Relaxed structures from a DFT study of Nb on Si's site in SiC (P63mc)

They can include metastable forms and reference structures, such as a clean host or a free molecule. Learned potentials proposed many of the starting structures, and made any amorphous part.

A periodic cell (C48NbSi47, charge +1), relaxed in HSE06:
96
Lattice="0 0 10.0772 9.2335 5.3309 0 0 10.6619 0" pbc="T T T"
Si 1.561 2.712 0.007
Si 4.617 2.666 0.001
Si 0.001 5.33 0.001
Si 3.079 5.332 0.004
Si 6.102 5.327 0.005
Si 1.572 7.954 0.006
Si 4.616 7.997 0.001
Si 7.673 8.046 0.006
Si 3.129 10.658 0.006
Si 6.158 10.662 0.003
Si 7.666 13.285 0.005
C 1.539 2.67 1.89
C 0 5.333 1.887
C 3.078 5.331 1.889
C 6.152 5.329 1.89
C 1.542 7.996 1.89
C 4.618 7.995 1.887
C 7.693 8 1.89
C 3.082 10.661 1.89
C 6.155 10.661 1.888
C 4.617 13.326 1.887
C 7.693 13.325 1.889
C 0 0.001 1.974
Si 3.079 1.779 2.522
Si 4.608 4.438 2.522
Si 7.669 4.427 2.545
Si 1.538 4.451 2.523
Si 0 7.105 2.523
Si 3.083 7.103 2.523
Si 6.152 7.108 2.523
Si 9.232 7.137 2.545
Si 1.563 9.76 2.545
Si 4.623 9.769 2.523
Si 7.693 9.781 2.523
Si 6.149 12.433 2.522
C 3.075 1.777 4.413
C 1.537 4.448 4.412
C 4.612 4.438 4.412
C 7.689 4.439 4.431
C 0.001 7.111 4.414
C 3.082 7.106 4.412
C 6.156 7.106 4.414
C 9.232 7.115 4.432
C 1.545 9.771 4.432
C 4.62 9.77 4.412
C 7.694 9.778 4.412
C 6.151 12.437 4.411
Si 0 0.001 5.043
Si 1.543 2.676 5.034
Si 3.078 5.331 5.035
Si 6.144 5.329 5.035
Si 1.546 7.989 5.035
Si 4.619 7.996 5.038
Si 7.688 8.007 5.035
Si 3.09 10.662 5.035
Si 6.155 10.662 5.036
Si 9.232 10.665 5.037
Si 4.616 13.325 5.037
Si 7.689 13.318 5.035
C 1.541 2.677 6.919
C 4.617 2.667 6.926
C 0 5.331 6.926
C 3.078 5.331 6.922
C 6.144 5.328 6.92
C 1.548 7.989 6.92
C 4.617 7.996 6.927
C 7.691 8.007 6.92
C 3.089 10.66 6.92
C 6.156 10.662 6.922
C 7.688 13.32 6.92
C -0.001 0 6.965
Si 1.573 0.909 7.521
Si 7.66 6.239 7.521
Si 0.002 8.846 7.521
Si 0 3.557 7.553
Si 3.084 3.559 7.553
Si 1.542 6.212 7.554
Si 4.609 6.221 7.554
Si 3.082 8.885 7.552
Si 6.151 8.892 7.555
Si 7.693 11.543 7.554
Si 4.626 11.553 7.553
Si 6.155 14.214 7.552
C 1.656 0.957 9.411
C 3.095 3.568 9.45
C 1.547 6.199 9.449
C 4.594 6.226 9.45
C 7.574 6.292 9.41
C 0.004 8.746 9.41
C 0.001 3.552 9.451
C 6.161 3.556 9.451
C 3.078 8.888 9.45
C 6.141 8.902 9.45
C 7.691 11.528 9.45
C 4.638 11.558 9.45
Nb 9.232 5.33 10.018

A periodic cell (C48NbSi47, net moment 1 μB), relaxed in HSE06:
96
Lattice="0 0 10.0772 9.2335 5.3309 0 0 10.6619 0" pbc="T T T"
Si 1.564 2.688 0.002
Si 4.623 2.67 0
Si 0.004 5.329 0
Si 3.082 5.326 0.006
Si 6.115 5.342 0.004
Si 1.575 7.944 0.007
Si 4.616 8.001 0
Si 7.666 8.052 0.006
Si 3.108 10.675 0.001
Si 6.153 10.668 0.005
Si 7.683 13.286 0.005
C 1.539 2.665 1.891
C 4.618 2.666 1.888
C 0 5.332 1.889
C 3.078 5.329 1.893
C 6.149 5.331 1.893
C 1.546 7.994 1.895
C 4.618 7.996 1.888
C 7.694 8.004 1.894
C 3.078 10.665 1.89
C 6.153 10.663 1.892
C 7.692 13.322 1.894
C 9.218 5.321 1.964
Si -0.001 1.771 2.527
Si 3.077 1.778 2.52
Si 1.537 4.444 2.52
Si 4.612 4.44 2.523
Si 7.687 4.438 2.54
Si 0.001 7.107 2.522
Si 3.082 7.104 2.524
Si 6.155 7.108 2.522
Si 1.534 9.777 2.527
Si 4.616 9.772 2.52
Si 7.693 9.779 2.523
Si 6.152 12.436 2.523
C 3.076 1.777 4.415
C 1.536 4.449 4.41
C 4.611 4.438 4.413
C 7.681 4.434 4.438
C 0 7.11 4.416
C 3.084 7.105 4.414
C 6.156 7.106 4.416
C 9.23 7.115 4.429
C 1.544 9.769 4.429
C 4.62 9.769 4.41
C 7.694 9.781 4.413
C 6.15 12.436 4.413
Si 1.539 2.675 5.033
Si 4.615 2.664 5.04
Si 0 5.335 5.04
Si 3.078 5.33 5.037
Si 6.146 5.327 5.038
Si 9.23 5.329 5.048
Si 1.547 7.991 5.035
Si 4.62 7.995 5.04
Si 7.693 8.006 5.035
Si 3.086 10.659 5.034
Si 6.155 10.662 5.038
Si 7.687 13.321 5.039
C 1.544 2.684 6.911
C 4.619 2.667 6.929
C 0.001 5.333 6.929
C 3.079 5.331 6.923
C 6.142 5.329 6.919
C 1.551 7.986 6.917
C 4.618 7.996 6.93
C 7.69 8.012 6.916
C 3.096 10.659 6.912
C 6.156 10.664 6.923
C 7.688 13.316 6.92
C 0.004 0.003 6.983
Si 1.589 0.918 7.537
Si 7.654 6.247 7.538
Si 0.004 8.837 7.538
Si 0.002 3.556 7.555
Si 3.085 3.56 7.56
Si 6.161 3.556 7.556
Si 1.546 6.212 7.56
Si 4.61 6.221 7.562
Si 3.081 8.887 7.556
Si 6.152 8.894 7.56
Si 7.693 11.544 7.562
Si 4.626 11.554 7.56
C 1.684 0.975 9.389
C 7.528 6.343 9.399
C 0.023 8.678 9.4
C 0.004 3.555 9.453
C 3.101 3.571 9.454
C 6.171 3.562 9.453
C 1.558 6.184 9.454
C 4.589 6.226 9.456
C 3.082 8.889 9.453
C 6.134 8.92 9.454
C 7.688 11.522 9.457
C 4.642 11.562 9.455
Nb 9.19 15.965 9.926

A periodic cell (C48NbSi47, charge -1, net moment 2 μB), relaxed in HSE06:
96
Lattice="0 0 10.0772 9.2335 5.3309 0 0 10.6619 0" pbc="T T T"
Si 1.574 2.692 0.008
Si 4.624 2.67 -0.001
Si 3.079 5.329 0.006
Si 6.112 5.35 0.006
Si 1.545 7.95 0.005
Si 7.657 8.026 0.005
Si 3.119 10.679 0.007
Si 6.155 10.664 0.007
Si 7.689 13.282 0.007
C 0.001 0.001 1.939
C 1.541 2.67 1.899
C 4.616 2.665 1.89
C 0 5.334 1.889
C 3.077 5.331 1.896
C 6.15 5.329 1.897
C 1.544 7.991 1.896
C 4.619 7.995 1.889
C 7.692 8.004 1.896
C 3.083 10.661 1.899
C 6.155 10.662 1.896
C 7.69 13.325 1.898
Si 3.075 1.776 2.522
Si 1.536 4.444 2.523
Si 4.614 4.441 2.522
Si 7.715 4.456 2.518
Si 3.08 7.107 2.523
Si 6.158 7.106 2.52
Si 9.23 7.085 2.516
Si 1.516 9.783 2.515
Si 4.617 9.77 2.523
Si 7.695 9.776 2.522
Si 6.152 12.438 2.522
Si 9.232 12.443 2.52
C 0 1.786 4.431
C 3.074 1.774 4.418
C 4.611 4.436 4.413
C 7.687 4.439 4.433
C 1.538 4.451 4.413
C -0.001 7.111 4.416
C 3.087 7.105 4.413
C 6.159 7.107 4.417
C 1.545 9.769 4.431
C 4.623 9.768 4.413
C 7.697 9.784 4.413
C 6.147 12.437 4.413
Si 1.536 2.675 5.037
Si 4.612 2.663 5.044
Si 0.002 5.337 5.044
Si 3.079 5.331 5.04
Si 6.149 5.325 5.036
Si 1.549 7.994 5.035
Si 4.622 7.994 5.044
Si 7.698 8.007 5.035
Si 3.084 10.653 5.037
Si 6.157 10.663 5.04
Si 7.686 13.325 5.037
Si 0.001 0.001 5.065
C 1.544 2.686 6.912
C 4.615 2.664 6.933
C 0.001 5.332 6.932
C 3.079 5.331 6.924
C 6.135 5.326 6.912
C 1.553 7.981 6.911
C 4.618 7.997 6.933
C 7.689 8.017 6.911
C 3.098 10.655 6.912
C 6.157 10.663 6.924
C 7.679 13.313 6.913
C -0.001 0 7.006
Si 1.596 0.921 7.554
Si 0 3.55 7.56
Si 3.082 3.562 7.566
Si 6.16 3.557 7.561
Si 1.545 6.213 7.566
Si 4.61 6.22 7.566
Si 7.638 6.253 7.556
Si 0 8.819 7.556
Si 3.074 8.886 7.56
Si 6.154 8.893 7.566
Si 4.625 11.55 7.566
Si 7.692 11.544 7.566
C 1.762 1.017 9.382
C 7.472 6.348 9.383
C 0 8.629 9.383
C 0 3.545 9.457
C 3.106 3.583 9.458
C 6.166 3.561 9.457
C 1.557 6.177 9.458
C 4.575 6.227 9.459
C 3.071 8.889 9.457
C 6.128 8.922 9.458
C 7.681 11.511 9.459
C 4.657 11.56 9.458
Nb 0.002 0.002 9.798
Si -0.001 5.324 10.075
Si 4.611 8 10.075

A periodic cell (C48NbSi47, charge -3), relaxed in HSE06:
96
Lattice="0 0 10.0772 9.2335 5.3309 0 0 10.6619 0" pbc="T T T"
Si 1.576 2.696 0.016
Si 4.623 2.67 0
Si 3.075 5.335 0.011
Si 6.11 5.357 0.007
Si 1.531 7.953 0.014
Si 4.605 8.001 0
Si 7.652 8.011 0.013
Si 3.122 10.68 0.015
Si 6.158 10.658 0.011
Si 9.231 10.651 0.001
Si 7.694 13.276 0.008
C 0.004 0.002 1.846
C 1.546 2.678 1.907
C 4.616 2.665 1.895
C 0.001 5.333 1.897
C 3.079 5.333 1.906
C 6.142 5.329 1.901
C 1.546 7.987 1.904
C 4.619 7.997 1.897
C 7.689 8.006 1.903
C 3.093 10.662 1.906
C 6.158 10.662 1.906
C 7.686 13.318 1.902
Si 3.074 1.775 2.527
Si 1.538 4.446 2.536
Si 4.616 4.44 2.533
Si 7.729 4.463 2.484
Si 3.079 7.11 2.534
Si 6.159 7.104 2.524
Si 9.231 7.068 2.481
Si 1.504 9.793 2.481
Si 4.62 9.771 2.535
Si 7.696 9.774 2.533
Si 6.153 12.441 2.533
Si 9.232 12.444 2.524
C 3.074 1.775 4.422
C 4.612 4.435 4.423
C 7.696 4.443 4.402
C 1.537 4.454 4.423
C 0 7.112 4.419
C 3.087 7.108 4.423
C 6.159 7.106 4.418
C 9.231 7.114 4.403
C 1.544 9.769 4.402
C 4.625 9.767 4.423
C 7.699 9.782 4.422
C 6.147 12.438 4.423
Si 1.525 2.668 5.039
Si 6.163 5.325 5.04
Si 1.543 8.004 5.042
Si 7.703 7.996 5.043
Si 3.073 10.649 5.039
Si 7.693 13.337 5.041
Si 0.006 0.003 5.078
Si 4.61 2.662 5.059
Si 0 5.341 5.061
Si 3.081 5.334 5.054
Si 4.626 7.992 5.06
Si 6.16 10.662 5.055
C 1.536 2.692 6.907
C 4.617 2.667 6.946
C 3.078 5.328 6.933
C 6.138 5.324 6.912
C 1.547 7.975 6.917
C 4.608 7.995 6.943
C 7.68 8.013 6.917
C 3.099 10.646 6.907
C 0.007 10.665 6.943
C 6.153 10.663 6.933
C 9.228 10.655 6.944
C 7.678 13.316 6.912
Si 1.581 0.912 7.563
Si 3.076 3.553 7.574
Si 6.179 3.568 7.576
Si 1.539 6.213 7.568
Si 4.616 6.215 7.566
Si 7.667 6.232 7.579
Si 3.052 8.896 7.572
Si 6.15 8.888 7.567
Si 9.23 8.856 7.572
Si 4.615 11.549 7.574
Si 7.69 11.552 7.567
Si 9.231 14.184 7.578
C 1.834 1.06 9.371
C 7.426 6.364 9.381
C 9.224 13.911 9.381
C 3.11 3.595 9.467
C 6.163 3.559 9.47
C 1.553 6.17 9.463
C 4.563 6.231 9.463
C 3.063 8.89 9.465
C 6.12 8.923 9.462
C 9.229 8.87 9.466
Nb 0.045 10.686 9.533
C 7.678 11.5 9.464
C 4.669 11.558 9.467

A periodic cell (C48NbSi47, charge -2, net moment 3 μB), relaxed in HSE06:
96
Lattice="0 0 10.0772 9.2335 5.3309 0 0 10.6619 0" pbc="T T T"
Si 1.567 2.693 0.009
Si 3.075 5.333 0.008
Si 6.137 5.337 0.003
Si 1.544 7.95 0.002
Si 7.658 8.022 0.002
Si 3.119 10.674 0.009
Si 6.155 10.66 0.009
Si 7.689 13.311 0.004
C 1.547 2.677 1.901
C 4.619 2.667 1.889
C 0 5.332 1.89
C 3.078 5.333 1.898
C 6.149 5.334 1.896
C 1.542 7.994 1.896
C 4.617 7.996 1.89
C 7.693 8.001 1.896
C 3.091 10.664 1.901
C 6.158 10.662 1.898
C 7.694 13.321 1.897
C 0.018 10.671 1.959
Si 0.006 1.754 2.513
Si 3.077 1.778 2.521
Si 1.538 4.446 2.519
Si 4.616 4.446 2.519
Si 7.723 4.459 2.482
Si 3.079 7.108 2.519
Si 6.154 7.105 2.518
Si 1.522 9.79 2.516
Si 4.619 9.77 2.519
Si 7.694 9.775 2.52
Si 6.158 12.438 2.519
Si 9.23 12.44 2.519
C 0 1.787 4.432
C 3.073 1.774 4.419
C 4.608 4.435 4.412
C 7.684 4.437 4.42
C 1.536 4.453 4.414
C 3.083 7.105 4.413
C 6.157 7.104 4.416
C 1.547 9.768 4.433
C 4.624 9.766 4.414
C 7.694 9.779 4.414
C 6.144 12.435 4.412
C 9.23 12.443 4.417
Si 1.534 2.676 5.037
Si 4.612 2.663 5.045
Si 3.079 5.332 5.04
Si 6.152 5.321 5.035
Si 1.546 7.996 5.037
Si 4.622 7.991 5.043
Si 7.697 8.002 5.037
Si 3.085 10.652 5.037
Si 6.157 10.663 5.04
Si 9.231 10.669 5.044
Si 7.683 13.33 5.034
Si 9.23 5.329 5.061
C 1.543 2.689 6.912
C 4.615 2.665 6.933
C 0 5.332 6.931
C 3.078 5.332 6.924
C 6.135 5.326 6.911
C 1.552 7.981 6.912
C 4.618 7.996 6.931
C 7.688 8.015 6.912
C 3.1 10.653 6.912
C 6.157 10.662 6.924
C 7.679 13.312 6.911
C 0.007 10.665 6.997
Si 1.598 0.923 7.561
Si 3.081 3.561 7.571
Si 6.161 3.557 7.562
Si 1.543 6.214 7.57
Si 4.611 6.22 7.574
Si 7.642 6.246 7.559
Si 3.073 8.885 7.563
Si 6.153 8.891 7.57
Si 9.232 8.88 7.563
Si 4.624 11.549 7.57
Si 7.692 11.546 7.575
Si 9.23 14.155 7.559
C 1.78 1.027 9.382
C 7.458 6.354 9.374
C 9.232 13.944 9.376
C 3.099 3.588 9.461
C 6.149 3.551 9.451
C 1.552 6.177 9.459
C 4.575 6.222 9.465
C 3.071 8.886 9.457
C 6.126 8.919 9.46
C 9.229 8.879 9.456
C 7.676 11.515 9.466
C 4.657 11.553 9.46
Nb 0.01 0.006 9.812
Si 4.615 2.666 10.072
Si 4.607 7.995 10.075
Si 9.226 10.656 10.074

A periodic cell (C48NbSi47, charge +1), relaxed in DD-RSH-CAM:
96
Lattice="0 0 10.0772 9.2335 5.3309 0 0 10.6619 0" pbc="T T T"
Si 1.56 2.712 0.007
Si 4.617 2.666 0.001
Si 0.001 5.33 0.001
Si 3.079 5.332 0.004
Si 6.103 5.327 0.005
Si 1.572 7.954 0.006
Si 4.616 7.997 0.001
Si 7.673 8.046 0.006
Si 3.128 10.658 0.006
Si 6.158 10.662 0.003
Si 7.667 13.285 0.005
C 1.539 2.67 1.89
C 0 5.334 1.887
C 3.078 5.331 1.888
C 6.152 5.329 1.89
C 1.542 7.996 1.889
C 4.618 7.995 1.887
C 7.693 8 1.89
C 3.081 10.661 1.89
C 6.155 10.662 1.888
C 4.617 13.326 1.887
C 7.693 13.325 1.889
C 0 0.001 1.974
Si 3.079 1.779 2.522
Si 4.608 4.438 2.522
Si 7.668 4.427 2.545
Si 1.538 4.451 2.523
Si 0 7.105 2.523
Si 3.083 7.103 2.523
Si 6.152 7.108 2.523
Si 9.232 7.137 2.545
Si 1.563 9.76 2.545
Si 4.622 9.769 2.523
Si 7.693 9.781 2.523
Si 6.149 12.433 2.522
C 3.075 1.777 4.413
C 1.537 4.448 4.412
C 4.612 4.438 4.412
C 7.688 4.439 4.432
C 0.001 7.111 4.414
C 3.082 7.106 4.412
C 6.156 7.106 4.414
C 9.231 7.116 4.433
C 1.545 9.771 4.432
C 4.62 9.77 4.412
C 7.694 9.778 4.412
C 6.151 12.437 4.411
Si 0 0.001 5.042
Si 1.543 2.676 5.034
Si 3.078 5.331 5.035
Si 6.144 5.329 5.034
Si 1.546 7.989 5.035
Si 4.619 7.996 5.037
Si 7.688 8.007 5.035
Si 3.09 10.662 5.034
Si 6.155 10.662 5.036
Si 9.232 10.665 5.037
Si 4.616 13.325 5.037
Si 7.689 13.318 5.034
C 1.541 2.677 6.919
C 4.617 2.667 6.926
C 0 5.331 6.926
C 3.077 5.33 6.921
C 6.144 5.327 6.92
C 1.548 7.989 6.92
C 4.617 7.996 6.927
C 7.691 8.007 6.92
C 3.089 10.66 6.92
C 6.156 10.662 6.922
C 7.688 13.32 6.92
C -0.001 0 6.965
Si 1.573 0.909 7.521
Si 7.66 6.239 7.521
Si 0.002 8.846 7.521
Si 0 3.557 7.553
Si 3.084 3.559 7.553
Si 1.542 6.213 7.554
Si 4.609 6.221 7.554
Si 3.082 8.885 7.552
Si 6.151 8.892 7.555
Si 7.693 11.543 7.554
Si 4.626 11.553 7.553
Si 6.155 14.214 7.552
C 1.654 0.956 9.412
C 3.095 3.568 9.45
C 1.547 6.199 9.449
C 4.594 6.226 9.45
C 7.576 6.291 9.411
C 0.004 8.748 9.411
C 0.002 3.552 9.451
C 6.161 3.556 9.451
C 3.078 8.888 9.45
C 6.142 8.903 9.45
C 7.691 11.528 9.45
C 4.638 11.558 9.45
Nb 9.231 5.33 10.022

A periodic cell (C48NbSi47, net moment 1 μB), relaxed in DD-RSH-CAM:
96
Lattice="0 0 10.0772 9.2335 5.3309 0 0 10.6619 0" pbc="T T T"
Si 1.564 2.688 0.001
Si 4.623 2.67 -0.001
Si 0.004 5.329 0
Si 3.082 5.326 0.005
Si 6.115 5.343 0.003
Si 1.574 7.944 0.006
Si 4.616 8.001 0
Si 7.666 8.052 0.006
Si 3.108 10.675 0.001
Si 6.153 10.668 0.005
Si 7.684 13.286 0.004
C 1.539 2.664 1.89
C 4.618 2.666 1.888
C 0 5.332 1.888
C 3.077 5.329 1.892
C 6.15 5.331 1.893
C 1.546 7.994 1.895
C 4.618 7.996 1.888
C 7.694 8.003 1.894
C 3.077 10.665 1.89
C 6.153 10.663 1.892
C 7.693 13.322 1.893
C 9.218 5.321 1.965
Si 3.077 1.778 2.52
Si 1.536 4.444 2.52
Si 4.612 4.44 2.522
Si 7.686 4.438 2.54
Si 0.001 7.107 2.522
Si 3.082 7.104 2.523
Si 6.154 7.108 2.521
Si 9.232 7.103 2.527
Si 1.534 9.777 2.528
Si 4.616 9.772 2.519
Si 7.693 9.778 2.523
Si 6.152 12.436 2.522
C 3.076 1.777 4.415
C 1.536 4.449 4.41
C 4.611 4.438 4.413
C 7.68 4.434 4.438
C 0 7.11 4.416
C 3.084 7.104 4.414
C 6.156 7.106 4.416
C 9.23 7.115 4.429
C 1.545 9.769 4.43
C 4.62 9.769 4.41
C 7.694 9.781 4.413
C 6.15 12.436 4.413
Si 1.539 2.675 5.032
Si 4.615 2.664 5.039
Si 0 5.335 5.04
Si 3.078 5.33 5.037
Si 6.146 5.327 5.038
Si 9.23 5.329 5.047
Si 1.547 7.991 5.035
Si 4.62 7.995 5.04
Si 7.692 8.006 5.035
Si 3.087 10.659 5.033
Si 6.155 10.662 5.037
Si 7.687 13.32 5.039
C 1.544 2.684 6.911
C 4.619 2.667 6.929
C 0.001 5.333 6.929
C 3.079 5.331 6.923
C 6.142 5.329 6.919
C 1.551 7.986 6.916
C 4.618 7.996 6.929
C 7.69 8.012 6.916
C 3.096 10.659 6.912
C 6.156 10.664 6.923
C 7.688 13.317 6.92
C 0.004 0.003 6.983
Si 1.589 0.918 7.537
Si 7.654 6.247 7.538
Si 0.004 8.837 7.539
Si 0.002 3.556 7.555
Si 3.085 3.56 7.56
Si 6.161 3.556 7.556
Si 1.546 6.213 7.56
Si 4.61 6.221 7.562
Si 3.081 8.887 7.556
Si 6.152 8.894 7.56
Si 7.693 11.544 7.562
Si 4.626 11.554 7.56
C 1.683 0.974 9.389
C 7.531 6.342 9.4
C 0.024 8.682 9.402
C 0.004 3.555 9.453
C 3.1 3.571 9.455
C 6.171 3.563 9.453
C 1.559 6.184 9.454
C 4.588 6.226 9.457
C 3.082 8.889 9.453
C 6.134 8.92 9.454
C 7.688 11.522 9.457
C 4.642 11.562 9.455
Nb 9.191 15.966 9.931

A periodic cell (C48NbSi47, charge -1, net moment 2 μB), relaxed in DD-RSH-CAM:
96
Lattice="0 0 10.0772 9.2335 5.3309 0 0 10.6619 0" pbc="T T T"
Si 1.574 2.692 0.006
Si 3.079 5.329 0.005
Si 6.113 5.351 0.005
Si 1.545 7.95 0.003
Si 7.656 8.025 0.004
Si 3.119 10.679 0.006
Si 6.155 10.664 0.006
Si 7.69 13.282 0.006
C 0.001 0.001 1.941
C 1.54 2.67 1.898
C 4.616 2.665 1.889
C 0 5.333 1.888
C 3.077 5.331 1.895
C 6.151 5.329 1.897
C 1.544 7.992 1.895
C 4.619 7.995 1.889
C 7.692 8.004 1.895
C 3.082 10.661 1.898
C 6.155 10.662 1.896
C 7.69 13.325 1.898
Si 3.075 1.776 2.521
Si 1.536 4.444 2.522
Si 4.614 4.441 2.522
Si 7.715 4.455 2.519
Si 3.079 7.107 2.522
Si 6.158 7.106 2.52
Si 9.23 7.085 2.517
Si 1.516 9.783 2.517
Si 4.616 9.771 2.522
Si 7.695 9.776 2.522
Si 6.153 12.438 2.522
Si 9.232 12.442 2.52
C -0.001 1.786 4.432
C 3.074 1.774 4.418
C 4.61 4.436 4.413
C 7.686 4.438 4.434
C 1.538 4.451 4.413
C -0.001 7.112 4.416
C 3.087 7.105 4.413
C 6.159 7.107 4.417
C 1.546 9.769 4.432
C 4.623 9.768 4.413
C 7.697 9.784 4.413
C 6.146 12.437 4.413
Si 1.536 2.676 5.037
Si 4.612 2.663 5.044
Si 0.002 5.337 5.043
Si 3.079 5.331 5.039
Si 6.149 5.325 5.036
Si 1.549 7.994 5.035
Si 4.622 7.994 5.044
Si 7.698 8.008 5.035
Si 3.085 10.653 5.037
Si 6.157 10.663 5.039
Si 7.686 13.325 5.037
Si 0.001 0.001 5.065
C 1.544 2.686 6.912
C 4.615 2.664 6.933
C 0.001 5.332 6.932
C 3.079 5.331 6.924
C 6.136 5.326 6.912
C 1.553 7.981 6.911
C 4.618 7.997 6.933
C 7.689 8.017 6.911
C 3.098 10.655 6.912
C 6.157 10.663 6.924
C 7.679 13.313 6.913
C -0.001 0 7.007
Si 1.596 0.921 7.555
Si 0 3.55 7.56
Si 3.082 3.561 7.566
Si 6.16 3.557 7.561
Si 1.545 6.213 7.566
Si 4.61 6.22 7.566
Si 7.638 6.253 7.556
Si 0 8.819 7.556
Si 3.074 8.886 7.56
Si 6.154 8.893 7.566
Si 4.625 11.55 7.566
Si 7.692 11.544 7.567
C 1.76 1.016 9.382
C 7.474 6.347 9.383
C 0 8.631 9.383
C 0 3.545 9.457
C 3.106 3.583 9.459
C 6.167 3.561 9.457
C 1.557 6.177 9.458
C 4.574 6.227 9.46
C 3.071 8.89 9.456
C 6.128 8.923 9.458
C 7.681 11.511 9.46
C 4.657 11.56 9.459
Nb 0.003 0.002 9.808
Si 4.624 2.67 10.076
Si -0.001 5.324 10.074
Si 4.611 8 10.074

A periodic cell (C48NbSi47, charge -3), relaxed in DD-RSH-CAM:
96
Lattice="0 0 10.0772 9.2335 5.3309 0 0 10.6619 0" pbc="T T T"
Si 1.575 2.696 0.015
Si 3.075 5.335 0.009
Si 6.11 5.357 0.006
Si 1.53 7.954 0.013
Si 4.605 8.001 -0.001
Si 7.652 8.011 0.012
Si 3.123 10.679 0.014
Si 6.159 10.658 0.009
Si 9.231 10.651 0
Si 7.694 13.276 0.007
C 0.004 0.002 1.845
C 1.546 2.677 1.906
C 4.616 2.666 1.894
C 0.001 5.332 1.897
C 3.079 5.333 1.905
C 6.143 5.329 1.9
C 1.545 7.989 1.902
C 4.618 7.997 1.896
C 7.69 8.005 1.902
C 3.092 10.663 1.905
C 6.158 10.662 1.905
C 7.687 13.318 1.901
Si 3.075 1.776 2.528
Si 1.538 4.446 2.535
Si 4.616 4.44 2.533
Si 7.728 4.463 2.487
Si 3.079 7.11 2.533
Si 6.158 7.104 2.524
Si 9.231 7.069 2.484
Si 1.504 9.792 2.484
Si 4.619 9.771 2.535
Si 7.696 9.773 2.533
Si 6.153 12.44 2.533
Si 9.232 12.443 2.524
C 3.074 1.775 4.423
C 4.611 4.435 4.422
C 7.696 4.444 4.404
C 1.537 4.454 4.423
C 0 7.113 4.419
C 3.087 7.108 4.423
C 6.159 7.106 4.418
C 9.231 7.114 4.405
C 1.543 9.769 4.405
C 4.625 9.767 4.423
C 7.699 9.781 4.422
C 6.146 12.438 4.422
Si 1.525 2.668 5.04
Si 6.162 5.325 5.041
Si 1.543 8.004 5.043
Si 7.702 7.996 5.043
Si 3.073 10.649 5.039
Si 7.692 13.336 5.041
Si 0.006 0.003 5.082
Si 4.61 2.662 5.059
Si 0 5.341 5.06
Si 3.081 5.335 5.054
Si 4.626 7.992 5.06
Si 6.161 10.662 5.054
C 1.535 2.692 6.908
C 4.616 2.666 6.946
C 3.078 5.328 6.932
C 6.138 5.323 6.913
C 1.547 7.975 6.918
C 4.609 7.995 6.943
C 7.68 8.013 6.918
C 3.099 10.645 6.908
C 0.006 10.664 6.95
C 6.153 10.663 6.932
C 9.228 10.656 6.944
C 7.677 13.317 6.913
Si 1.583 0.914 7.561
Si 3.076 3.553 7.574
Si 6.178 3.567 7.575
Si 1.539 6.212 7.567
Si 4.615 6.215 7.565
Si 7.664 6.233 7.577
Si 3.054 8.895 7.571
Si 6.15 8.888 7.567
Si 9.229 8.858 7.571
Si 4.615 11.549 7.574
Si 7.69 11.552 7.565
Si 9.231 14.181 7.576
C 1.83 1.057 9.371
C 7.431 6.36 9.381
C 9.224 13.918 9.382
C 3.11 3.595 9.467
C 6.164 3.56 9.47
C 1.553 6.171 9.462
C 4.564 6.231 9.463
C 3.062 8.89 9.464
C 6.121 8.922 9.462
C 9.229 8.87 9.465
Nb 0.05 10.689 9.542
C 7.679 11.5 9.463
C 4.669 11.558 9.467
Si 4.623 2.67 10.076

A periodic cell (C48NbSi47, charge -2, net moment 3 μB), relaxed in DD-RSH-CAM:
96
Lattice="0 0 10.0772 9.2335 5.3309 0 0 10.6619 0" pbc="T T T"
Si 1.569 2.694 0.009
Si 3.075 5.333 0.007
Si 6.136 5.337 0.003
Si 1.543 7.95 0.001
Si 7.657 8.021 0.001
Si 3.12 10.675 0.009
Si 6.155 10.66 0.008
Si 7.689 13.309 0.004
C 1.547 2.675 1.901
C 4.62 2.668 1.889
C 0 5.331 1.889
C 3.079 5.333 1.897
C 6.151 5.334 1.896
C 1.541 7.994 1.895
C 4.617 7.997 1.889
C 7.694 7.999 1.895
C 3.09 10.664 1.901
C 6.158 10.662 1.898
C 7.694 13.322 1.897
C 0.017 10.671 1.96
Si 0.006 1.754 2.515
Si 3.078 1.778 2.521
Si 1.538 4.446 2.517
Si 4.616 4.447 2.519
Si 7.723 4.459 2.485
Si 3.078 7.108 2.518
Si 6.153 7.106 2.519
Si 1.522 9.79 2.518
Si 4.619 9.771 2.517
Si 7.694 9.774 2.52
Si 6.159 12.437 2.518
Si 9.229 12.439 2.519
C 0 1.787 4.433
C 3.073 1.774 4.419
C 4.608 4.435 4.412
C 7.683 4.436 4.422
C 1.536 4.453 4.413
C 3.083 7.105 4.413
C 6.157 7.104 4.417
C 1.547 9.768 4.434
C 4.624 9.766 4.413
C 7.694 9.779 4.413
C 6.144 12.435 4.412
C 9.23 12.443 4.417
Si 1.534 2.677 5.037
Si 4.612 2.663 5.045
Si 3.079 5.332 5.039
Si 6.152 5.321 5.035
Si 1.546 7.995 5.037
Si 4.622 7.991 5.043
Si 7.697 8.002 5.037
Si 3.085 10.652 5.037
Si 6.157 10.663 5.04
Si 9.231 10.669 5.043
Si 7.683 13.329 5.035
Si 9.23 5.329 5.062
C 1.543 2.688 6.912
C 4.615 2.665 6.933
C 0 5.332 6.931
C 3.078 5.332 6.924
C 6.135 5.326 6.911
C 1.553 7.982 6.912
C 4.618 7.996 6.931
C 7.688 8.016 6.912
C 3.1 10.654 6.912
C 6.157 10.662 6.924
C 7.679 13.312 6.911
C 0.007 10.664 7
Si 1.599 0.923 7.562
Si 3.081 3.561 7.57
Si 6.161 3.557 7.561
Si 1.543 6.214 7.569
Si 4.611 6.22 7.574
Si 7.641 6.247 7.558
Si 3.074 8.885 7.562
Si 6.154 8.891 7.57
Si 9.232 8.88 7.562
Si 4.625 11.55 7.57
Si 7.693 11.545 7.575
Si 9.23 14.155 7.559
C 1.777 1.025 9.383
C 7.46 6.351 9.375
C 9.231 13.948 9.377
C 3.099 3.588 9.461
C 6.151 3.552 9.451
C 1.551 6.177 9.459
C 4.574 6.223 9.466
C 3.069 8.887 9.456
C 6.126 8.918 9.46
C 9.23 8.877 9.456
C 7.676 11.514 9.466
C 4.657 11.553 9.46
Nb 0.009 0.005 9.819
Si 4.616 2.666 10.071
Si 4.606 7.996 10.074
Si 9.227 10.655 10.073
